Relaxed structures from a DFT study of these cases:
- a 2-atom Al cluster on Ag(111)
- a single Al adatom on Ag(111)
- a 3-atom Al cluster on Ag(111)
- a 4-atom Al cluster on Ag(111)
- a 5-atom Al cluster on Ag(111)
- a 6-atom Al cluster on Ag(111)

They can include metastable forms and reference structures, such as a clean host or a free molecule. Learned potentials proposed many of the starting structures, and made any amorphous part.

A slab (Ag64Al5), relaxed in RPBE with the first 32 atoms held:
69
Lattice="11.9102 0 0 5.9551 10.3145 0 0 0 26.4407" pbc="T T F"
Ag 1.488 0.859 2.066
Ag 4.466 0.859 2.066
Ag 7.444 0.859 2.066
Ag 10.421 0.859 2.066
Ag 2.978 3.438 2.066
Ag 5.955 3.438 2.066
Ag 8.933 3.438 2.066
Ag 11.911 3.438 2.066
Ag 4.466 6.017 2.066
Ag 7.444 6.017 2.066
Ag 10.421 6.017 2.066
Ag 13.399 6.017 2.066
Ag 5.955 8.595 2.066
Ag 8.933 8.595 2.066
Ag 11.911 8.595 2.066
Ag 14.887 8.595 2.066
Ag 2.978 1.719 4.497
Ag 5.955 1.719 4.497
Ag 8.933 1.719 4.497
Ag 11.911 1.719 4.497
Ag 4.466 4.298 4.497
Ag 7.444 4.298 4.497
Ag 10.421 4.298 4.497
Ag 13.399 4.298 4.497
Ag 5.955 6.877 4.497
Ag 8.933 6.877 4.497
Ag 11.911 6.877 4.497
Ag 14.887 6.877 4.497
Ag 7.444 9.455 4.497
Ag 10.421 9.455 4.497
Ag 13.399 9.455 4.497
Ag 16.377 9.455 4.497
Ag 11.965 5.143 6.834
Ag 2.954 0.02 6.878
Ag 4.465 2.584 6.882
Ag 7.431 2.567 6.885
Ag 10.429 2.576 6.905
Ag 13.383 2.602 6.911
Ag 8.964 5.125 6.852
Ag 3.022 5.173 6.913
Ag 5.986 5.166 6.912
Ag 7.438 7.744 6.887
Ag 13.357 7.745 6.926
Ag 16.371 7.73 6.905
Ag 10.391 7.757 6.877
Ag 11.88 10.296 6.913
Ag 14.876 10.31 6.9
Ag 17.852 10.309 6.888
Ag 10.606 6.001 9.139
Ag 7.377 0.773 9.305
Ag 10.384 0.822 9.307
Ag 1.42 0.94 9.303
Ag 4.424 0.889 9.3
Ag 8.858 3.259 9.331
Ag 5.886 3.377 9.316
Ag 2.953 3.454 9.307
Ag 7.646 6.007 9.253
Ag 13.493 6.009 9.307
Ag 5.888 8.648 9.323
Ag 14.857 8.573 9.313
Ag 8.844 8.768 9.329
Ag 4.584 6.016 9.406
Ag 11.846 3.434 9.466
Ag 11.829 8.588 9.464
Al 7.153 4.377 11.324
Al 9.968 4.61 11.29
Al 9.938 7.396 11.272
Al 7.119 7.611 11.334
Al 8.385 6.003 12.966

A slab (Ag64Al5), relaxed in PBEsol with the first 32 atoms held:
69
Lattice="11.467 0 0 5.7335 9.9307 0 0 0 25.4569" pbc="T T F"
Ag 1.433 0.827 1.989
Ag 4.3 0.827 1.989
Ag 7.167 0.827 1.989
Ag 10.034 0.827 1.989
Ag 2.867 3.31 1.989
Ag 5.734 3.31 1.989
Ag 8.601 3.31 1.989
Ag 11.467 3.31 1.989
Ag 4.3 5.793 1.989
Ag 7.167 5.793 1.989
Ag 10.034 5.793 1.989
Ag 12.901 5.793 1.989
Ag 5.734 8.275 1.989
Ag 8.601 8.275 1.989
Ag 11.467 8.275 1.989
Ag 14.333 8.275 1.989
Ag 2.867 1.655 4.33
Ag 5.734 1.655 4.33
Ag 8.601 1.655 4.33
Ag 11.467 1.655 4.33
Ag 4.3 4.138 4.33
Ag 7.167 4.138 4.33
Ag 10.034 4.138 4.33
Ag 12.901 4.138 4.33
Ag 5.734 6.621 4.33
Ag 8.601 6.621 4.33
Ag 11.467 6.621 4.33
Ag 14.333 6.621 4.33
Ag 7.167 9.103 4.33
Ag 10.034 9.103 4.33
Ag 12.9 9.103 4.33
Ag 15.767 9.103 4.33
Ag 2.863 0.018 6.63
Ag 4.302 2.486 6.645
Ag 7.155 2.478 6.641
Ag 10.045 2.475 6.642
Ag 8.609 4.934 6.591
Ag 5.731 4.965 6.638
Ag 11.496 4.955 6.605
Ag 7.169 7.461 6.626
Ag 10.022 7.465 6.619
Ag 17.197 9.928 6.65
Ag 8.596 0.004 6.657
Ag 12.897 2.489 6.656
Ag 2.876 4.98 6.666
Ag 4.304 7.45 6.651
Ag 12.887 7.453 6.66
Ag 11.457 9.925 6.662
Ag 10.08 5.777 8.823
Ag 7.242 5.778 8.873
Ag 4.292 0.85 8.979
Ag 7.14 0.786 8.982
Ag 10.03 0.792 8.981
Ag 1.411 0.856 8.977
Ag 8.586 3.182 8.97
Ag 2.858 3.32 8.965
Ag 5.695 3.283 9.003
Ag 11.472 3.291 9.039
Ag 4.334 5.79 9.011
Ag 12.914 5.787 8.998
Ag 5.704 8.291 9.006
Ag 11.461 8.277 9.046
Ag 14.324 8.259 8.967
Ag 8.581 8.383 8.969
Al 7.09 4.21 10.94
Al 9.917 4.293 10.933
Al 7.072 7.336 10.948
Al 9.9 7.263 10.929
Al 8.435 5.778 12.532

A slab (Ag64Al6), relaxed in r2SCAN+rVV10 with the first 32 atoms held:
70
Lattice="11.5315 0 0 5.7657 9.9866 0 0 0 25.6" pbc="T T F"
Ag 1.441 0.832 2
Ag 4.324 0.832 2
Ag 7.207 0.832 2
Ag 10.09 0.832 2
Ag 2.883 3.329 2
Ag 5.766 3.329 2
Ag 8.649 3.329 2
Ag 11.532 3.329 2
Ag 4.324 5.826 2
Ag 7.207 5.826 2
Ag 10.09 5.826 2
Ag 12.973 5.826 2
Ag 5.766 8.322 2
Ag 8.649 8.322 2
Ag 11.532 8.322 2
Ag 14.414 8.322 2
Ag 2.883 1.664 4.354
Ag 5.766 1.664 4.354
Ag 8.649 1.664 4.354
Ag 11.532 1.664 4.354
Ag 4.324 4.161 4.354
Ag 7.207 4.161 4.354
Ag 10.09 4.161 4.354
Ag 12.973 4.161 4.354
Ag 5.766 6.658 4.354
Ag 8.649 6.658 4.354
Ag 11.532 6.658 4.354
Ag 14.414 6.658 4.354
Ag 7.207 9.154 4.354
Ag 10.09 9.154 4.354
Ag 12.973 9.154 4.354
Ag 15.856 9.154 4.354
Ag 2.886 0.001 6.651
Ag 8.644 0 6.65
Ag 11.53 0.023 6.66
Ag 4.308 2.504 6.689
Ag 7.222 2.505 6.689
Ag 10.097 2.514 6.685
Ag 12.964 2.514 6.685
Ag 5.764 4.988 6.65
Ag 8.667 4.99 6.685
Ag 14.393 4.99 6.685
Ag 7.227 7.477 6.66
Ag 10.101 7.473 6.685
Ag 12.959 7.473 6.685
Ag 15.832 7.476 6.66
Ag 11.53 9.968 6.689
Ag 11.53 4.992 6.776
Ag 5.761 8.319 8.892
Ag 4.352 0.848 9.019
Ag 7.173 0.848 9.017
Ag 1.522 0.856 8.996
Ag 10.002 0.856 8.995
Ag 5.763 3.291 9.017
Ag 4.341 5.737 8.997
Ag 7.184 5.737 8.995
Ag 8.71 8.379 8.997
Ag 14.346 8.38 8.997
Ag 2.866 3.335 9.053
Ag 8.659 3.335 9.053
Ag 11.528 8.304 9.054
Ag 11.528 3.321 9.155
Ag 10.082 5.826 9.156
Ag 12.977 5.827 9.155
Al 11.527 1.428 11.037
Al 8.441 6.772 11.037
Al 14.618 6.775 11.037
Al 5.764 6.705 11.11
Al 7.163 9.129 11.105
Al 15.896 9.13 11.109

A slab (Ag64Al6), relaxed in r2SCAN+rVV10 with the first 32 atoms held:
70
Lattice="11.5315 0 0 5.7657 9.9866 0 0 0 25.6" pbc="T T F"
Ag 1.441 0.832 2
Ag 4.324 0.832 2
Ag 7.207 0.832 2
Ag 10.09 0.832 2
Ag 2.883 3.329 2
Ag 5.766 3.329 2
Ag 8.649 3.329 2
Ag 11.532 3.329 2
Ag 4.324 5.826 2
Ag 7.207 5.826 2
Ag 10.09 5.826 2
Ag 12.973 5.826 2
Ag 5.766 8.322 2
Ag 8.649 8.322 2
Ag 11.532 8.322 2
Ag 14.414 8.322 2
Ag 2.883 1.664 4.354
Ag 5.766 1.664 4.354
Ag 8.649 1.664 4.354
Ag 11.532 1.664 4.354
Ag 4.324 4.161 4.354
Ag 7.207 4.161 4.354
Ag 10.09 4.161 4.354
Ag 12.973 4.161 4.354
Ag 5.766 6.658 4.354
Ag 8.649 6.658 4.354
Ag 11.532 6.658 4.354
Ag 14.414 6.658 4.354
Ag 7.207 9.154 4.354
Ag 10.09 9.154 4.354
Ag 12.973 9.154 4.354
Ag 15.856 9.154 4.354
Ag 11.531 0.017 6.643
Ag 7.222 7.48 6.643
Ag 15.838 7.479 6.644
Ag 2.883 0 6.694
Ag 5.764 0.018 6.739
Ag 8.645 0 6.693
Ag 1.453 2.504 6.667
Ag 4.339 2.486 6.739
Ag 7.189 2.486 6.738
Ag 10.075 2.504 6.667
Ag 2.88 4.976 6.667
Ag 5.764 4.989 6.693
Ag 8.648 4.976 6.667
Ag 11.53 4.992 6.657
Ag 10.102 7.496 6.667
Ag 12.957 7.496 6.667
Ag 5.765 8.321 8.891
Ag 1.417 0.92 9.006
Ag 10.108 0.919 9.002
Ag 11.528 3.364 9.002
Ag 4.233 5.797 9.005
Ag 7.292 5.797 9.002
Ag 10.119 5.804 9.002
Ag 12.937 5.804 9.003
Ag 8.713 8.256 9.005
Ag 14.344 8.257 9.005
Ag 2.884 3.324 9.058
Ag 8.64 3.324 9.058
Ag 11.528 8.325 9.059
Ag 4.316 0.827 9.161
Ag 7.208 0.828 9.159
Ag 5.763 3.331 9.159
Al 5.765 5.23 11.038
Al 8.435 9.863 11.04
Al 14.62 9.866 11.038
Al 4.363 7.512 11.11
Al 7.159 7.511 11.115
Al 5.761 9.934 11.115

A slab (Ag64Al6), relaxed in r2SCAN+rVV10 with the first 32 atoms held:
70
Lattice="11.5315 0 0 5.7657 9.9866 0 0 0 25.6" pbc="T T F"
Ag 1.441 0.832 2
Ag 4.324 0.832 2
Ag 7.207 0.832 2
Ag 10.09 0.832 2
Ag 2.883 3.329 2
Ag 5.766 3.329 2
Ag 8.649 3.329 2
Ag 11.532 3.329 2
Ag 4.324 5.826 2
Ag 7.207 5.826 2
Ag 10.09 5.826 2
Ag 12.973 5.826 2
Ag 5.766 8.322 2
Ag 8.649 8.322 2
Ag 11.532 8.322 2
Ag 14.414 8.322 2
Ag 2.883 1.664 4.354
Ag 5.766 1.664 4.354
Ag 8.649 1.664 4.354
Ag 11.532 1.664 4.354
Ag 4.324 4.161 4.354
Ag 7.207 4.161 4.354
Ag 10.09 4.161 4.354
Ag 12.973 4.161 4.354
Ag 5.766 6.658 4.354
Ag 8.649 6.658 4.354
Ag 11.532 6.658 4.354
Ag 14.414 6.658 4.354
Ag 7.207 9.154 4.354
Ag 10.09 9.154 4.354
Ag 12.973 9.154 4.354
Ag 15.856 9.154 4.354
Ag 0.005 0.003 6.621
Ag 10.081 2.56 6.628
Ag 7.258 7.45 6.628
Ag 8.636 0.007 6.687
Ag 4.315 2.491 6.719
Ag 7.203 2.494 6.7
Ag 12.957 2.49 6.715
Ag 5.761 4.991 6.7
Ag 11.531 5.01 6.678
Ag 14.404 4.987 6.672
Ag 4.324 7.475 6.687
Ag 10.104 7.481 6.678
Ag 13.012 7.512 6.734
Ag 8.635 9.975 6.715
Ag 11.521 9.981 6.672
Ag 8.612 4.972 6.751
Ag 10.175 0.98 8.849
Ag 5.936 8.321 8.848
Ag 7.104 0.824 9.037
Ag 5.735 3.311 9.048
Ag 4.266 5.74 9.037
Ag 10.028 5.789 9.032
Ag 12.902 5.809 9.02
Ag 11.482 8.269 9.019
Ag 4.298 0.811 9.064
Ag 1.48 0.854 9.118
Ag 2.851 3.316 9.064
Ag 11.525 3.378 9.054
Ag 8.687 8.291 9.055
Ag 14.639 8.451 9.125
Ag 8.594 3.29 9.185
Ag 7.146 5.797 9.185
Al 17.076 9.858 10.904
Al 8.761 1.091 11.011
Al 5.328 7.041 11.01
Al 14.159 6.52 11.069
Al 12.727 8.999 11.069
Al 15.091 8.711 12.12

A slab (Ag64Al6), relaxed in r2SCAN+rVV10 with the first 32 atoms held:
70
Lattice="11.5315 0 0 5.7657 9.9866 0 0 0 25.6" pbc="T T F"
Ag 1.441 0.832 2
Ag 4.324 0.832 2
Ag 7.207 0.832 2
Ag 10.09 0.832 2
Ag 2.883 3.329 2
Ag 5.766 3.329 2
Ag 8.649 3.329 2
Ag 11.532 3.329 2
Ag 4.324 5.826 2
Ag 7.207 5.826 2
Ag 10.09 5.826 2
Ag 12.973 5.826 2
Ag 5.766 8.322 2
Ag 8.649 8.322 2
Ag 11.532 8.322 2
Ag 14.414 8.322 2
Ag 2.883 1.664 4.354
Ag 5.766 1.664 4.354
Ag 8.649 1.664 4.354
Ag 11.532 1.664 4.354
Ag 4.324 4.161 4.354
Ag 7.207 4.161 4.354
Ag 10.09 4.161 4.354
Ag 12.973 4.161 4.354
Ag 5.766 6.658 4.354
Ag 8.649 6.658 4.354
Ag 11.532 6.658 4.354
Ag 14.414 6.658 4.354
Ag 7.207 9.154 4.354
Ag 10.09 9.154 4.354
Ag 12.973 9.154 4.354
Ag 15.856 9.154 4.354
Ag 8.647 5.013 6.643
Ag 7.202 7.544 6.625
Ag 10.093 7.544 6.625
Ag 2.88 0.012 6.708
Ag 5.779 0 6.679
Ag 11.513 0.001 6.682
Ag 1.44 2.483 6.676
Ag 4.324 2.482 6.676
Ag 7.235 2.501 6.727
Ag 10.061 2.502 6.726
Ag 5.744 4.951 6.662
Ag 11.552 4.952 6.663
Ag 4.339 7.443 6.732
Ag 12.956 7.444 6.731
Ag 14.413 9.95 6.67
Ag 2.882 4.989 6.758
Ag 7.112 5.953 8.845
Ag 10.177 5.953 8.843
Ag 7.23 0.746 9.013
Ag 10.053 0.75 9.018
Ag 5.716 3.225 9.043
Ag 11.579 3.228 9.043
Ag 2.881 3.268 9.042
Ag 14.411 8.226 9.039
Ag 1.427 0.789 9.055
Ag 4.329 0.789 9.052
Ag 8.648 3.575 9.117
Ag 5.729 8.337 9.065
Ag 11.559 8.335 9.065
Ag 8.643 8.357 9.091
Ag 4.326 5.742 9.203
Ag 12.967 5.744 9.201
Al 8.646 6.433 10.896
Al 6.325 4.789 11.008
Al 10.976 4.801 11.008
Al 7.238 2.185 11.066
Al 10.08 2.193 11.071
Al 8.652 4.117 12.103

A slab (Ag64Al6), relaxed in RPBE with the first 32 atoms held:
70
Lattice="11.9102 0 0 5.9551 10.3145 0 0 0 26.4407" pbc="T T F"
Ag 1.488 0.859 2.066
Ag 4.466 0.859 2.066
Ag 7.444 0.859 2.066
Ag 10.421 0.859 2.066
Ag 2.978 3.438 2.066
Ag 5.955 3.438 2.066
Ag 8.933 3.438 2.066
Ag 11.911 3.438 2.066
Ag 4.466 6.017 2.066
Ag 7.444 6.017 2.066
Ag 10.421 6.017 2.066
Ag 13.399 6.017 2.066
Ag 5.955 8.595 2.066
Ag 8.933 8.595 2.066
Ag 11.911 8.595 2.066
Ag 14.887 8.595 2.066
Ag 2.978 1.719 4.497
Ag 5.955 1.719 4.497
Ag 8.933 1.719 4.497
Ag 11.911 1.719 4.497
Ag 4.466 4.298 4.497
Ag 7.444 4.298 4.497
Ag 10.421 4.298 4.497
Ag 13.399 4.298 4.497
Ag 5.955 6.877 4.497
Ag 8.933 6.877 4.497
Ag 11.911 6.877 4.497
Ag 14.887 6.877 4.497
Ag 7.444 9.455 4.497
Ag 10.421 9.455 4.497
Ag 13.399 9.455 4.497
Ag 16.377 9.455 4.497
Ag 2.981 0.002 6.856
Ag 8.929 0.002 6.856
Ag 11.91 0.03 6.87
Ag 4.449 2.589 6.891
Ag 7.462 2.588 6.891
Ag 10.431 2.599 6.894
Ag 13.39 2.599 6.894
Ag 5.955 5.153 6.856
Ag 8.955 5.155 6.894
Ag 14.865 5.155 6.894
Ag 7.47 7.721 6.87
Ag 10.435 7.718 6.895
Ag 13.386 7.718 6.894
Ag 16.351 7.721 6.87
Ag 11.91 10.294 6.891
Ag 11.91 5.157 7.03
Ag 5.956 8.595 9.144
Ag 1.602 0.892 9.284
Ag 4.508 0.884 9.288
Ag 7.403 0.883 9.288
Ag 10.308 0.892 9.283
Ag 2.961 3.448 9.328
Ag 5.955 3.391 9.288
Ag 8.95 3.448 9.328
Ag 4.495 5.902 9.284
Ag 7.415 5.902 9.285
Ag 11.911 8.576 9.328
Ag 9.018 8.678 9.285
Ag 14.803 8.678 9.284
Ag 11.91 3.408 9.481
Ag 10.395 6.032 9.48
Ag 13.424 6.031 9.481
Al 11.909 1.403 11.333
Al 8.659 7.034 11.335
Al 15.16 7.033 11.334
Al 5.955 6.949 11.392
Al 7.38 9.418 11.391
Al 16.439 9.418 11.39

A slab (Ag64Al6), relaxed in PBEsol with the first 32 atoms held:
70
Lattice="11.467 0 0 5.7335 9.9307 0 0 0 25.4569" pbc="T T F"
Ag 1.433 0.827 1.989
Ag 4.3 0.827 1.989
Ag 7.167 0.827 1.989
Ag 10.034 0.827 1.989
Ag 2.867 3.31 1.989
Ag 5.734 3.31 1.989
Ag 8.601 3.31 1.989
Ag 11.467 3.31 1.989
Ag 4.3 5.793 1.989
Ag 7.167 5.793 1.989
Ag 10.034 5.793 1.989
Ag 12.901 5.793 1.989
Ag 5.734 8.275 1.989
Ag 8.601 8.275 1.989
Ag 11.467 8.275 1.989
Ag 14.333 8.275 1.989
Ag 2.867 1.655 4.33
Ag 5.734 1.655 4.33
Ag 8.601 1.655 4.33
Ag 11.467 1.655 4.33
Ag 4.3 4.138 4.33
Ag 7.167 4.138 4.33
Ag 10.034 4.138 4.33
Ag 12.901 4.138 4.33
Ag 5.734 6.621 4.33
Ag 8.601 6.621 4.33
Ag 11.467 6.621 4.33
Ag 14.333 6.621 4.33
Ag 7.167 9.103 4.33
Ag 10.034 9.103 4.33
Ag 12.9 9.103 4.33
Ag 15.767 9.103 4.33
Ag 2.871 0.002 6.616
Ag 8.596 0.002 6.616
Ag 11.467 0.023 6.63
Ag 10.041 2.5 6.649
Ag 12.893 2.5 6.649
Ag 5.733 4.96 6.616
Ag 8.619 4.962 6.649
Ag 14.315 4.962 6.65
Ag 7.187 7.436 6.63
Ag 10.045 7.433 6.65
Ag 12.888 7.433 6.65
Ag 15.746 7.436 6.629
Ag 4.285 2.491 6.653
Ag 7.182 2.491 6.653
Ag 11.467 4.965 6.727
Ag 11.467 9.913 6.654
Ag 5.732 8.274 8.861
Ag 4.329 0.844 8.965
Ag 7.136 0.844 8.965
Ag 1.516 0.855 8.953
Ag 9.95 0.855 8.952
Ag 2.852 3.317 9.006
Ag 5.733 3.275 8.965
Ag 8.613 3.317 9.006
Ag 4.317 5.706 8.953
Ag 7.149 5.706 8.952
Ag 8.665 8.333 8.953
Ag 11.466 8.259 9.006
Ag 14.267 8.333 8.953
Ag 11.466 3.309 9.094
Ag 10.032 5.793 9.094
Ag 12.901 5.793 9.094
Al 11.466 1.456 10.973
Al 8.427 6.719 10.973
Al 14.507 6.72 10.974
Al 7.139 9.087 11.05
Al 5.734 6.653 11.052
Al 15.796 9.087 11.052

A slab (Ag64Al6), relaxed in RPBE with the first 32 atoms held:
70
Lattice="11.9102 0 0 5.9551 10.3145 0 0 0 26.4407" pbc="T T F"
Ag 1.488 0.859 2.066
Ag 4.466 0.859 2.066
Ag 7.444 0.859 2.066
Ag 10.421 0.859 2.066
Ag 2.978 3.438 2.066
Ag 5.955 3.438 2.066
Ag 8.933 3.438 2.066
Ag 11.911 3.438 2.066
Ag 4.466 6.017 2.066
Ag 7.444 6.017 2.066
Ag 10.421 6.017 2.066
Ag 13.399 6.017 2.066
Ag 5.955 8.595 2.066
Ag 8.933 8.595 2.066
Ag 11.911 8.595 2.066
Ag 14.887 8.595 2.066
Ag 2.978 1.719 4.497
Ag 5.955 1.719 4.497
Ag 8.933 1.719 4.497
Ag 11.911 1.719 4.497
Ag 4.466 4.298 4.497
Ag 7.444 4.298 4.497
Ag 10.421 4.298 4.497
Ag 13.399 4.298 4.497
Ag 5.955 6.877 4.497
Ag 8.933 6.877 4.497
Ag 11.911 6.877 4.497
Ag 14.887 6.877 4.497
Ag 7.444 9.455 4.497
Ag 10.421 9.455 4.497
Ag 13.399 9.455 4.497
Ag 16.377 9.455 4.497
Ag 0.001 0 6.826
Ag 10.41 2.655 6.829
Ag 7.504 7.687 6.829
Ag 8.921 0.012 6.905
Ag 4.453 2.571 6.922
Ag 7.439 2.572 6.917
Ag 13.377 2.566 6.928
Ag 5.947 5.156 6.917
Ag 11.916 5.181 6.896
Ag 14.876 5.154 6.888
Ag 4.47 7.719 6.905
Ag 10.446 7.729 6.896
Ag 8.911 10.302 6.928
Ag 11.901 10.306 6.888
Ag 8.884 5.129 6.98
Ag 13.446 7.763 6.961
Ag 10.527 1.044 9.114
Ag 6.168 8.594 9.114
Ag 4.428 0.838 9.339
Ag 7.318 0.848 9.341
Ag 2.939 3.415 9.339
Ag 5.919 3.417 9.323
Ag 11.904 3.501 9.334
Ag 4.393 5.913 9.341
Ag 10.348 5.974 9.32
Ag 13.324 6 9.334
Ag 11.858 8.539 9.334
Ag 8.984 8.559 9.334
Ag 1.523 0.88 9.448
Ag 15.174 8.76 9.41
Ag 8.866 3.382 9.529
Ag 7.362 5.987 9.529
Al 17.589 10.155 11.185
Al 9.067 1.088 11.307
Al 5.476 7.309 11.308
Al 14.652 6.797 11.377
Al 13.213 9.29 11.377
Al 15.602 9.008 12.482

A slab (Ag64Al6), relaxed in PBEsol with the first 32 atoms held:
70
Lattice="11.467 0 0 5.7335 9.9307 0 0 0 25.4569" pbc="T T F"
Ag 1.433 0.827 1.989
Ag 4.3 0.827 1.989
Ag 7.167 0.827 1.989
Ag 10.034 0.827 1.989
Ag 2.867 3.31 1.989
Ag 5.734 3.31 1.989
Ag 8.601 3.31 1.989
Ag 11.467 3.31 1.989
Ag 4.3 5.793 1.989
Ag 7.167 5.793 1.989
Ag 10.034 5.793 1.989
Ag 12.901 5.793 1.989
Ag 5.734 8.275 1.989
Ag 8.601 8.275 1.989
Ag 11.467 8.275 1.989
Ag 14.333 8.275 1.989
Ag 2.867 1.655 4.33
Ag 5.734 1.655 4.33
Ag 8.601 1.655 4.33
Ag 11.467 1.655 4.33
Ag 4.3 4.138 4.33
Ag 7.167 4.138 4.33
Ag 10.034 4.138 4.33
Ag 12.901 4.138 4.33
Ag 5.734 6.621 4.33
Ag 8.601 6.621 4.33
Ag 11.467 6.621 4.33
Ag 14.333 6.621 4.33
Ag 7.167 9.103 4.33
Ag 10.034 9.103 4.33
Ag 12.9 9.103 4.33
Ag 15.767 9.103 4.33
Ag 0.005 0.003 6.582
Ag 10.025 2.544 6.593
Ag 11.466 4.981 6.641
Ag 14.325 4.96 6.635
Ag 7.216 7.409 6.593
Ag 10.047 7.44 6.641
Ag 11.458 9.925 6.635
Ag 8.589 0.008 6.65
Ag 4.293 2.478 6.678
Ag 7.164 2.482 6.66
Ag 12.887 2.479 6.672
Ag 8.568 4.946 6.708
Ag 5.732 4.963 6.66
Ag 4.301 7.434 6.65
Ag 12.939 7.47 6.694
Ag 8.59 9.92 6.672
Ag 10.12 0.969 8.804
Ag 5.9 8.28 8.804
Ag 4.28 0.807 9.008
Ag 7.069 0.824 8.988
Ag 2.839 3.303 9.008
Ag 5.709 3.296 8.996
Ag 11.462 3.355 9
Ag 4.249 5.71 8.988
Ag 9.977 5.76 8.979
Ag 12.831 5.777 8.97
Ag 8.636 8.248 9
Ag 11.418 8.224 8.97
Ag 1.48 0.854 9.051
Ag 8.551 3.277 9.119
Ag 7.114 5.767 9.119
Ag 14.553 8.401 9.082
Al 17.015 9.823 10.843
Al 8.719 1.132 10.947
Al 5.341 6.983 10.947
Al 14.091 6.47 11.005
Al 12.65 8.966 11.005
Al 15.023 8.672 12.075
